Relaxed point defects in CdZnBe2Te4 (I-4)

Each is one defect in a periodic cell, named by the atoms that it adds and removes. Nearby atoms may have rearranged, and its site needn't be the most stable one. Unless it was free, the lattice is the bulk crystal's, which may come from another functional.

Sb in place of one Te atom (Be12Cd6SbTe23Zn6, charge +1), relaxed in r2SCAN+rVV10:
48
Lattice="3.0021 -9.0062 -5.8639 3.0021 9.0062 -5.8639 9.0062 -3.0021 5.8639" pbc="T T T"
Zn 6.013 -2.994 -8.72
Te 4.535 4.706 -7.451
Te 7.454 -4.733 -7.371
Te 10.542 -1.32 -7.449
Te 7.425 1.25 -7.439
Te 4.576 -1.27 -7.331
Be 5.992 -6.009 -5.89
Cd 9.014 -3.011 -5.842
Cd 14.977 -3.019 -5.812
Be 6.034 0.008 -5.839
Cd 3.034 3.001 -5.844
Te 10.728 1.352 -4.458
Te 7.241 4.602 -4.488
Te 7.29 -7.41 -4.364
Te 4.73 -4.587 -4.362
Te 13.233 -1.48 -4.374
Te 4.689 7.387 -4.393
Te 7.315 -1.412 -4.318
Te 4.786 1.46 -4.315
Te 10.705 -4.523 -4.217
Be 5.984 -9.025 -2.99
Zn 2.988 -6.03 -2.986
Be 6.027 -3.008 -2.97
Zn 3.003 0.012 -3.005
Be 11.95 2.887 -3.018
Be 6.058 3.106 -2.956
Zn 8.99 -6.01 -2.882
Zn 9.023 0.045 -2.89
Be 12.014 -2.985 -2.844
Te 10.121 3.989 -1.656
Te 4.444 -1.703 -1.599
Sb 7.861 2.029 -1.64
Te 10.436 -7.756 -1.524
Te 7.552 -4.277 -1.519
Te 10.447 -1.708 -1.484
Te 1.543 1.657 -1.521
Be 8.997 -9.068 -0.078
Cd 5.99 -6.044 -0.052
Be 2.965 -2.982 -0.109
Cd 11.983 -6.017 0.005
Be 9.019 -3.024 -0.018
Cd 5.923 -0.126 0.124
Be 8.925 2.927 0.358
Te 10.231 -4.459 1.537
Te 7.773 -1.587 1.525
Te 10.341 1.526 1.63
Zn 5.924 -3.007 2.821
Be 9.015 -0.014 2.977

Sb in place of one Te atom (Be32Cd16SbTe63Zn16, charge -1), relaxed in r2SCAN+rVV10:
128
Lattice="0 -12.0083 -11.7278 -12.0083 0 -11.7278 12.0083 0 -11.7278" pbc="T T T"
Cd 0.003 -12.005 -35.164
Zn 0.009 -9.009 -32.237
Te 1.449 -10.728 -30.837
Cd -3 -9.007 -29.301
Cd 3.012 -9.01 -29.276
Te -1.271 -10.58 -27.81
Te 4.757 -10.596 -27.802
Te 1.263 -7.406 -27.82
Zn -9.002 -12.007 -26.382
Zn 9.003 -12.001 -26.374
Be 0.029 -9.013 -26.391
Zn -3 -6.004 -26.353
Zn 3.007 -6.02 -26.381
Zn 2.938 -11.907 -26.29
Te -4.433 -10.282 -24.987
Te 7.57 -10.281 -24.973
Sb 1.573 -10.193 -24.982
Te -1.562 -7.728 -24.981
Te 4.471 -7.718 -24.98
Te 1.567 -4.281 -24.979
Cd 0.081 -11.913 -23.547
Be -2.988 -9.012 -23.465
Be 2.997 -9.004 -23.482
Cd -5.996 -11.998 -23.449
Cd -6.002 -5.998 -23.438
Cd 0.008 -6.019 -23.439
Te -1.724 -10.453 -21.948
Te -7.734 -10.428 -21.939
Te 4.275 -10.422 -21.93
Te 10.278 -10.426 -21.933
Te -4.266 -7.581 -21.937
Te 1.756 -7.566 -21.919
Te 7.74 -7.577 -21.933
Te -1.729 -4.425 -21.941
Te 4.279 -4.421 -21.934
Te 1.738 -1.576 -21.936
Zn 0 -9.01 -20.55
Be -9.002 -12.004 -20.529
Be -2.991 -11.994 -20.54
Zn -6.001 -9.003 -20.517
Zn 6.003 -9.013 -20.519
Be -2.997 -6.002 -20.535
Be 3.003 -5.993 -20.521
Zn 0 -3.003 -20.517
Te -4.554 -10.727 -19.123
Te 1.443 -10.725 -19.121
Te 7.45 -10.728 -19.116
Te -7.443 -7.284 -19.114
Te -1.43 -7.28 -19.125
Te 4.573 -7.276 -19.112
Te 10.572 -7.28 -19.118
Te -4.559 -4.72 -19.121
Te 1.447 -4.713 -19.108
Te 7.45 -4.718 -19.117
Te -1.437 -1.275 -19.121
Te 4.569 -1.275 -19.115
Be -5.993 -11.995 -17.61
Be 0.005 -12.004 -17.612
Cd -2.99 -9.002 -17.586
Cd 3.004 -9.003 -17.58
Be -5.999 -6 -17.612
Be 0.002 -6 -17.611
Be 6.009 -5.998 -17.604
Cd -9 -2.996 -17.581
Cd -3.001 -2.995 -17.577
Cd 2.997 -2.983 -17.561
Be 0.004 -0.007 -17.598
Te -1.266 -10.583 -16.072
Te 4.738 -10.581 -16.073
Te -4.724 -7.424 -16.079
Te 1.272 -7.424 -16.07
Te 7.278 -7.42 -16.071
Te -7.27 -4.577 -16.075
Te -1.265 -4.576 -16.076
Te 4.736 -4.574 -16.074
Te 10.738 -4.576 -16.071
Te -4.729 -1.417 -16.068
Te 1.273 -1.416 -16.062
Te 7.278 -1.421 -16.071
Be -5.998 -9.007 -14.681
Be 0.002 -9.003 -14.669
Be 6.012 -9.002 -14.67
Zn -2.997 -5.997 -14.661
Be -5.999 -2.999 -14.675
Be -0.003 -2.984 -14.673
Be 5.997 -2.992 -14.66
Zn 3 -5.991 -14.648
Zn -2.97 -0.008 -14.645
Te 1.566 -10.282 -13.252
Te -1.559 -7.724 -13.254
Te 4.445 -7.724 -13.255
Te -4.433 -4.27 -13.259
Te 1.564 -4.27 -13.255
Te 7.564 -4.27 -13.252
Te -7.561 -1.722 -13.255
Te 4.431 -1.718 -13.274
Te 10.452 -1.719 -13.253
Te -1.545 -1.721 -13.232
Be -2.991 -2.995 -11.752
Be -2.999 -9.001 -11.741
Be 3.007 -9.002 -11.744
Cd -5.992 -5.994 -11.72
Cd 0.005 -5.995 -11.716
Be -9.002 -3.003 -11.744
Be 3.008 -2.983 -11.744
Be 9.008 -2.998 -11.743
Cd 5.982 -0.003 -11.722
Te 1.736 -7.578 -10.21
Te -1.73 -4.421 -10.208
Te 4.27 -4.42 -10.207
Te -4.264 -1.57 -10.215
Te 1.727 -1.553 -10.231
Te 7.737 -1.569 -10.216
Be -2.996 -6.001 -8.805
Be 3.009 -6 -8.803
Zn -5.996 -2.99 -8.798
Zn 0.02 -2.977 -8.818
Zn 6.007 -2.996 -8.793
Be 3.003 -0.001 -8.816
Be 9.006 0 -8.805
Te 1.442 -4.71 -7.402
Te -1.433 -1.274 -7.394
Te 4.569 -1.274 -7.391
Be 0.01 -5.987 -5.891
Be 6.01 0 -5.881
Cd -2.994 -2.991 -5.848
Te 1.273 -1.422 -4.345
Be 0.005 -3.004 -2.94
